Relaxed surfaces of CdMg2As2 (I41/acd)

Miller indices refer to the conventional cell with roughly a = 12.5 Å, c = 25.0 Å. A slab's termination, or an adsorbate's site, needn't be the most stable one. Unless it was free, the lattice is the bulk crystal's, which may come from another functional.

A (112) slab (64 As, 32 Cd and 64 Mg atoms), relaxed in r2SCAN:
160
Lattice="15.2906 0 0 0 17.6249 0 0 0 27.1054" pbc="T T F"
Mg 4.993 0.177 7.293
Mg 12.638 17.448 7.293
Mg 9.016 6.639 7.406
Mg 1.371 10.985 7.406
Mg 4.981 4.346 7.648
Mg 12.626 13.279 7.648
Cd 13.004 4.375 7.727
Cd 5.359 13.25 7.727
Cd 1.162 2.37 7.828
As 6.546 6.329 7.846
As 14.191 11.296 7.846
Cd 8.808 15.255 7.828
Mg 1.298 6.698 7.937
Cd 5.217 8.56 7.869
Cd 12.863 9.065 7.869
Mg 8.943 10.927 7.937
As 2.548 0.062 8.046
As 10.285 4.447 7.957
As 2.639 13.178 7.957
As 10.193 17.563 8.046
As 13.859 1.936 8.113
As 6.301 2.205 8.133
As 2.525 4.481 8.13
As 10.272 8.743 8.132
As 2.627 8.882 8.132
As 10.171 13.144 8.13
As 13.946 15.42 8.133
As 6.214 15.689 8.113
As 14.045 6.703 8.201
As 6.4 10.922 8.201
Mg 7.806 0.334 9.13
Mg 11.072 2.202 9.075
Mg 7.893 4.151 9.113
Mg 0.247 13.474 9.113
Mg 3.427 15.423 9.075
Mg 0.161 17.291 9.13
Mg 11.458 6.505 9.158
Mg 3.812 11.12 9.158
Cd 4.006 1.793 9.566
Cd 11.651 15.832 9.566
Cd 6.38 6.713 10.507
Cd 14.025 10.912 10.507
Mg 2.407 4.589 10.75
Mg 10.052 13.036 10.75
Mg 13.985 2.224 10.757
Mg 14.299 6.632 10.837
Mg 2.431 8.648 10.767
Mg 10.077 8.977 10.767
Mg 6.654 10.993 10.837
Mg 6.34 15.401 10.757
As 15.264 0.025 11.737
As 11.486 2.185 11.696
As 15.253 4.32 11.73
As 3.849 6.596 11.684
As 11.639 6.833 11.698
As 3.993 10.792 11.698
As 11.494 11.029 11.684
As 7.608 13.305 11.73
As 3.841 15.44 11.696
As 7.619 17.6 11.737
As 7.657 4.436 11.757
As 7.641 8.725 11.761
As 15.286 8.9 11.761
As 0.011 13.189 11.757
As 3.663 2.439 12.067
As 11.308 15.186 12.067
Mg 8.917 2.207 12.316
Mg 1.272 15.418 12.316
Cd 5.045 0.18 12.429
Cd 12.691 17.445 12.429
Mg 5.173 4.453 12.599
Mg 12.819 13.171 12.599
Mg 1.197 2.12 12.707
Cd 12.531 4.534 12.696
Cd 9.211 6.418 12.685
Mg 5.1 8.706 12.72
Mg 12.746 8.919 12.72
Cd 1.566 11.207 12.685
Cd 4.886 13.091 12.696
Mg 8.843 15.504 12.707
Mg 11.581 2.12 14.399
Cd 0.247 4.534 14.41
Cd 3.567 6.418 14.421
Mg 7.678 8.706 14.385
Mg 0.033 8.919 14.385
Cd 11.212 11.207 14.421
Cd 7.892 13.091 14.41
Mg 3.935 15.504 14.399
Mg 7.605 4.453 14.507
Mg 15.25 13.171 14.507
Cd 7.733 0.18 14.677
Cd 0.087 17.445 14.677
Mg 3.861 2.207 14.789
Mg 11.506 15.418 14.789
As 9.116 2.439 15.038
As 1.47 15.186 15.038
As 5.122 4.436 15.348
As 5.137 8.725 15.344
As 12.782 8.9 15.344
As 12.767 13.189 15.348
As 12.805 0.025 15.369
As 1.292 2.185 15.409
As 12.816 4.32 15.376
As 8.93 6.596 15.422
As 1.139 6.833 15.408
As 8.785 10.792 15.408
As 1.284 11.029 15.422
As 5.17 13.305 15.376
As 8.938 15.44 15.409
As 5.159 17.6 15.369
Mg 14.084 2.224 16.349
Mg 13.77 6.632 16.268
Mg 10.347 8.648 16.339
Mg 2.702 8.977 16.339
Mg 6.124 10.993 16.268
Mg 6.438 15.401 16.349
Mg 10.371 4.589 16.355
Mg 2.726 13.036 16.355
Cd 6.398 6.713 16.598
Cd 14.044 10.912 16.598
Cd 8.773 1.793 17.54
Cd 1.127 15.832 17.54
Mg 1.321 6.505 17.947
Mg 8.966 11.12 17.947
Mg 4.972 0.334 17.976
Mg 1.706 2.202 18.03
Mg 4.885 4.151 17.993
Mg 12.531 13.474 17.993
Mg 9.351 15.423 18.03
Mg 12.617 17.291 17.976
As 14.024 6.703 18.905
As 6.378 10.922 18.905
As 14.209 1.936 18.992
As 6.477 2.205 18.972
As 10.253 4.481 18.975
As 2.506 8.743 18.974
As 10.152 8.882 18.974
As 2.608 13.144 18.975
As 14.122 15.42 18.972
As 6.564 15.689 18.992
As 10.231 0.062 19.059
As 2.494 4.447 19.149
As 10.139 13.178 19.149
As 2.585 17.563 19.059
Mg 11.48 6.698 19.168
Cd 7.561 8.56 19.236
Cd 15.206 9.065 19.236
Mg 3.835 10.927 19.168
Cd 11.616 2.37 19.277
As 6.232 6.329 19.26
As 13.877 11.296 19.26
Cd 3.971 15.255 19.277
Cd 15.064 4.375 19.379
Cd 7.419 13.25 19.379
Mg 7.798 4.346 19.457
Mg 0.152 13.279 19.457
Mg 3.762 6.639 19.699
Mg 11.407 10.985 19.699
Mg 7.785 0.177 19.813
Mg 0.14 17.448 19.813

A (112) slab (64 As, 32 Cd and 64 Mg atoms), relaxed in r2SCAN:
160
Lattice="15.2906 0 0 0 17.6249 0 0 0 27.5226" pbc="T T F"
Cd 3.983 2.229 7.687
Mg 11.387 6.697 7.668
Mg 3.741 10.928 7.668
Cd 11.629 15.396 7.687
Mg 15.215 0.108 7.779
Mg 11.643 2.298 7.756
Mg 3.998 15.327 7.756
Mg 7.569 17.516 7.779
As 9.059 2.02 7.906
Mg 15.194 4.269 7.94
Mg 7.549 13.356 7.94
As 1.414 15.605 7.906
As 8.91 6.651 8.24
As 1.265 10.974 8.24
As 12.727 0.049 8.258
As 1.365 2.188 8.301
As 12.685 4.55 8.262
As 5.028 8.808 8.324
As 12.673 8.817 8.324
As 5.039 13.075 8.262
As 9.01 15.437 8.301
As 5.081 17.576 8.258
As 5.144 4.399 8.448
As 12.79 13.226 8.448
As 1.124 6.394 8.631
As 8.769 11.231 8.631
Mg 6.372 6.66 8.742
Mg 14.017 10.965 8.742
Cd 2.455 8.595 9.011
Cd 10.1 9.03 9.011
Mg 10.159 0.089 9.338
Cd 9.772 4.323 9.277
Mg 2.69 4.523 9.341
Mg 10.335 13.102 9.341
Cd 2.127 13.302 9.277
Mg 2.513 17.536 9.338
Cd 6.968 2.714 9.392
Mg 14.01 6.859 9.358
Mg 6.365 10.765 9.358
Cd 14.613 14.911 9.392
Mg 5.216 0.087 10.937
Mg 8.952 6.77 10.944
Mg 1.307 10.855 10.944
Mg 12.862 17.538 10.937
Cd 12.975 4.32 11.038
Cd 5.33 13.305 11.038
Cd 1.098 2.374 11.111
Cd 8.744 15.251 11.111
Mg 5.073 4.368 11.167
Cd 5.045 8.603 11.161
Cd 12.69 9.022 11.161
Mg 12.718 13.257 11.167
Mg 1.239 6.556 11.368
Mg 8.884 11.069 11.368
As 6.516 6.415 11.729
As 14.161 11.21 11.729
As 2.665 0.046 11.911
As 10.248 4.451 11.901
As 2.603 13.174 11.901
As 10.31 17.579 11.911
As 13.926 2.001 12.034
As 6.464 2.191 11.992
As 2.598 4.357 12.022
As 13.963 6.644 12.027
As 2.517 8.806 12.008
As 10.162 8.819 12.008
As 6.318 10.981 12.027
As 10.243 13.268 12.022
As 14.109 15.434 11.992
As 6.281 15.623 12.034
Mg 7.885 0.206 12.939
Mg 11.245 2.216 12.888
Mg 7.837 4.268 12.904
Mg 11.438 6.6 12.886
Mg 3.793 11.025 12.886
Mg 0.192 13.357 12.904
Mg 3.6 15.409 12.888
Mg 0.24 17.419 12.939
Cd 3.95 2.03 13.19
Cd 11.596 15.595 13.19
Cd 6.261 6.782 14.333
Cd 13.907 10.843 14.333
Mg 14.064 2.212 14.637
Mg 2.374 4.545 14.618
Mg 14.257 6.597 14.634
Mg 2.327 8.606 14.583
Mg 9.972 9.018 14.583
Mg 6.612 11.028 14.634
Mg 10.02 13.08 14.618
Mg 6.419 15.413 14.637
As 7.695 0.007 15.515
As 11.539 2.168 15.496
As 7.614 4.456 15.501
As 3.748 6.622 15.531
As 11.576 6.811 15.488
As 3.931 10.814 15.488
As 11.393 11.003 15.531
As 15.259 13.169 15.501
As 3.894 15.457 15.496
As 0.049 17.618 15.515
As 15.255 4.362 15.622
As 7.547 8.766 15.611
As 15.192 8.859 15.611
As 7.609 13.263 15.622
As 3.696 2.397 15.794
As 11.341 15.228 15.794
Mg 8.973 2.256 16.155
Mg 1.328 15.369 16.155
Cd 5.167 0.209 16.361
Mg 5.139 4.445 16.356
Cd 9.113 6.438 16.411
Cd 1.468 11.187 16.411
Mg 12.784 13.18 16.356
Cd 12.812 17.415 16.361
Cd 12.527 4.492 16.484
Cd 4.882 13.133 16.484
Mg 1.26 2.043 16.578
Mg 4.996 8.726 16.586
Mg 12.641 8.899 16.586
Mg 8.905 15.582 16.578
Cd 3.244 6.098 18.13
Cd 10.889 11.527 18.13
Mg 11.492 1.953 18.164
Mg 7.522 4.289 18.181
Cd 0.44 4.49 18.246
Mg 0.053 8.723 18.184
Mg 7.698 8.901 18.184
Cd 8.085 13.135 18.246
Mg 15.168 13.336 18.181
Mg 3.847 15.672 18.164
Cd 7.757 0.218 18.511
Cd 0.111 17.407 18.511
Mg 3.84 2.152 18.78
Mg 11.485 15.473 18.78
As 9.088 2.419 18.892
As 1.443 15.206 18.892
As 5.068 4.413 19.075
As 12.713 13.212 19.075
As 5.184 0.004 19.199
As 8.847 6.625 19.222
As 1.201 11 19.222
As 12.829 17.621 19.199
As 1.302 2.162 19.283
As 12.818 4.262 19.26
As 12.776 8.763 19.264
As 5.131 8.862 19.264
As 5.172 13.363 19.26
As 8.947 15.463 19.283
Mg 10.308 4.544 19.582
As 1.153 6.793 19.617
As 8.798 10.832 19.617
Mg 2.663 13.081 19.582
Mg 10.288 8.704 19.744
Mg 2.643 8.921 19.744
Mg 13.859 6.514 19.767
Cd 6.229 6.584 19.835
Cd 13.874 11.041 19.835
Mg 6.214 11.111 19.767
Mg 14.116 2.116 19.854
Mg 6.47 15.509 19.854

A (110) slab (64 As, 32 Cd and 64 Mg atoms), relaxed in r2SCAN:
160
Lattice="15.2906 0 0 -5.1329 14.4034 0 0 0 32.4066" pbc="T T F"
As 4.999 1.727 7.33
As 7.667 5.486 7.334
As 10.136 8.918 7.334
As -2.487 12.676 7.33
Mg 5.466 4.194 7.535
Cd 10.205 6.312 7.53
Cd 7.598 8.091 7.53
Mg -2.953 10.209 7.535
Mg 2.581 0.889 7.631
Mg -0.069 13.515 7.631
As 3.834 5.633 9.091
As -1.321 8.77 9.091
Cd 6.617 0.921 9.418
Cd -4.104 13.483 9.418
As 1.16 1.824 9.532
Mg 8.802 4.49 9.539
Mg 9.001 9.913 9.539
As 1.353 12.58 9.532
As 11.55 5.328 9.568
As 6.253 9.076 9.568
Cd 3.68 2.908 9.723
Mg 6.313 6.291 9.676
Mg 11.49 8.113 9.676
Cd -1.168 11.496 9.723
As 9.004 1.961 9.836
Mg -1.317 6.248 9.808
Mg 3.83 8.156 9.808
As 8.799 12.442 9.836
Mg 11.436 2.803 9.963
Mg 6.367 11.601 9.963
Mg -0.193 2.81 11.522
Cd 2.703 5.783 11.515
Cd -0.19 8.621 11.515
Mg 2.705 11.594 11.522
Mg 2.486 0.824 11.675
Mg 0.026 13.58 11.675
As 5.069 1.812 11.759
As 0.076 5.418 11.783
As 7.645 5.465 11.771
As 10.158 8.939 11.771
As 2.437 8.985 11.783
As -2.557 12.592 11.759
Mg 10.085 0.823 11.897
As 12.705 1.763 11.905
As 5.098 12.641 11.905
Mg 7.718 13.58 11.897
Mg 7.521 2.8 11.985
Cd 10.239 6.067 11.961
Cd 7.564 8.336 11.961
Mg 10.282 11.604 11.985
As 1.408 1.963 13.751
As 1.104 12.44 13.751
Cd 11.35 2.953 13.893
Mg -1.208 6.373 13.868
Mg 3.721 8.031 13.868
Cd 6.453 11.45 13.893
Mg 4.103 2.716 13.993
As 3.839 5.355 13.972
Mg 6.385 6.01 14.006
Mg 11.419 8.393 14.006
As -1.327 9.048 13.972
Mg -1.591 11.688 13.993
As 8.866 1.819 14.064
Mg 1.292 4.513 14.059
Mg 1.221 9.891 14.059
As 8.937 12.584 14.064
Cd 14.326 0.917 14.249
As 11.629 5.594 14.176
As 6.174 8.81 14.176
Cd 3.477 13.486 14.249
Cd 2.274 0.899 16.038
Mg 7.439 2.802 16.032
Mg 10.364 11.601 16.032
Cd 0.238 13.504 16.038
As 0.023 5.453 16.134
As 2.489 8.95 16.134
Mg 10.22 0.958 16.207
As 12.709 1.777 16.188
As 7.661 5.424 16.219
Mg 10.149 6.244 16.199
Mg 7.654 8.159 16.199
As 10.142 8.979 16.219
As 5.094 12.626 16.188
Mg 7.583 13.446 16.207
As 5.055 1.748 16.272
As -2.543 12.655 16.272
Mg 12.93 4.399 16.374
Cd 2.805 6.303 16.369
Cd -0.292 8.101 16.369
Mg 4.873 10.004 16.374
As 8.74 1.608 18.231
Cd 6.044 6.285 18.158
Cd 11.759 8.119 18.158
As 9.063 12.795 18.231
Mg 3.787 2.689 18.348
As 11.504 5.383 18.343
As 6.299 9.021 18.343
Mg -1.275 11.714 18.348
Mg 13.985 1.192 18.4
As 1.24 1.846 18.434
Mg 0.975 4.486 18.413
Mg 1.537 9.917 18.413
As 1.273 12.557 18.434
Mg 3.818 13.212 18.4
Mg 6.287 0.829 18.538
Cd 9.02 4.248 18.514
Cd 8.783 10.155 18.514
Mg -3.775 13.574 18.538
As 3.671 5.239 18.656
As -1.158 9.165 18.656
Cd 10.131 1.134 20.445
Mg 12.848 4.402 20.422
Mg 4.955 10.001 20.422
Cd 7.672 13.269 20.445
As 7.665 5.439 20.501
Mg 10.284 6.379 20.51
Mg 7.519 8.025 20.51
As 10.138 8.965 20.501
As 12.725 1.737 20.636
As 5.003 1.784 20.624
As 0.01 5.39 20.648
As 2.502 9.013 20.648
As -2.491 12.62 20.624
As 5.078 12.666 20.636
Mg 2.592 6.378 20.731
Mg -0.08 8.025 20.731
Cd 2.376 1.419 20.892
Mg 5.272 4.392 20.884
Mg -2.759 10.011 20.884
Cd 0.136 12.984 20.892
Mg 8.934 4.399 22.444
Mg 8.869 10.004 22.444
Mg 6.396 0.954 22.599
As 11.366 5.24 22.571
As 6.437 9.163 22.571
Mg -3.884 13.449 22.599
Mg 14.057 0.911 22.731
Cd 1.398 4.294 22.684
Cd 1.114 10.109 22.684
Mg 3.747 13.492 22.731
As 8.82 1.874 22.839
As 8.983 12.529 22.839
Mg 11.567 2.712 22.867
As 3.919 5.378 22.874
As -1.407 9.025 22.874
Mg 6.236 11.692 22.867
Cd -1.538 6.281 22.988
Cd 4.05 8.122 22.988
As 1.245 1.569 23.315
As 1.267 12.835 23.315
Mg 2.498 6.313 24.776
Mg 0.015 8.09 24.776
Cd 10.164 0.889 24.877
Mg -0.387 3.008 24.871
Mg 2.899 11.396 24.871
Cd 7.639 13.514 24.877
As 12.702 1.716 25.072
As 0.08 5.474 25.077
As 2.433 8.929 25.077
As 5.101 12.687 25.072
